Relaxed point defects in CaPd3S4 (Pm-3n)

Each is one defect in a periodic cell, named by the atoms that it adds and removes. Nearby atoms may have rearranged, and its site needn't be the most stable one. Unless it was free, the lattice is the bulk crystal's, which may come from another functional.

One S vacancy (Ca8Pd24S31), relaxed in r2SCAN:
63
Lattice="6.6619 -6.6619 -6.6619 6.6619 6.6619 -6.6619 6.6619 6.6619 6.6619" pbc="T T T"
S 11.633 -1.656 -11.627
Ca 9.976 -3.319 -9.972
Pd 13.261 1.697 -9.918
S 15.02 1.751 -8.415
S 11.663 -1.647 -8.317
Pd 9.995 0.024 -8.313
S 8.318 1.7 -8.315
S 11.631 1.701 -8.294
S 8.263 -5.001 -8.206
Pd 8.312 -3.239 -6.704
Ca 13.334 0.039 -6.656
Pd 11.649 3.374 -6.656
Pd 14.994 3.358 -6.661
Ca 6.658 0.027 -6.629
Pd 8.305 3.379 -6.645
S 5.095 -5.017 -5.017
S 4.994 -1.637 -4.983
S 11.669 -1.617 -4.998
Pd 9.976 0.019 -4.97
S 4.987 1.695 -4.979
S 8.313 1.698 -4.981
S 11.649 1.696 -4.98
S 14.984 1.693 -4.982
S 11.668 5.013 -4.981
S 14.983 5.03 -4.984
S 8.281 5.135 -5.039
Pd 10.041 6.639 -4.991
Pd 16.662 6.701 -4.993
S 8.37 -1.737 -4.944
Pd 6.655 -1.652 -3.33
Pd 6.649 1.697 -3.315
Pd 13.321 1.683 -3.301
Ca 9.963 3.371 -3.325
Pd 13.306 5.029 -3.306
Pd 6.67 5.051 -3.321
Pd 13.3 8.369 -3.324
Ca 10.069 -3.214 -3.232
S 4.985 -1.619 -1.664
S 11.647 -1.634 -1.655
Pd 9.977 0.039 -1.652
S 8.314 1.702 -1.653
S 11.626 1.715 -1.669
S 8.32 5.033 -1.657
S 14.981 5.049 -1.669
Pd 9.97 6.697 -1.668
S 8.303 -1.613 -1.637
Pd 3.318 0.048 -1.627
S 4.983 1.7 -1.647
S 11.637 5.027 -1.637
S 11.663 8.345 -1.632
Ca 13.223 -0.057 -0.075
Ca 6.646 0.053 0.02
Pd 4.969 3.351 0.016
Pd 8.319 3.366 0.011
Pd 11.675 3.359 0.029
Pd 11.649 10.02 0.019
S 4.882 1.738 1.731
S 8.318 1.701 1.674
S 8.322 5.03 1.674
Pd 9.987 6.691 1.678
Ca 9.991 3.357 3.321
Pd 6.659 5.033 3.337
S 8.335 5.014 4.986
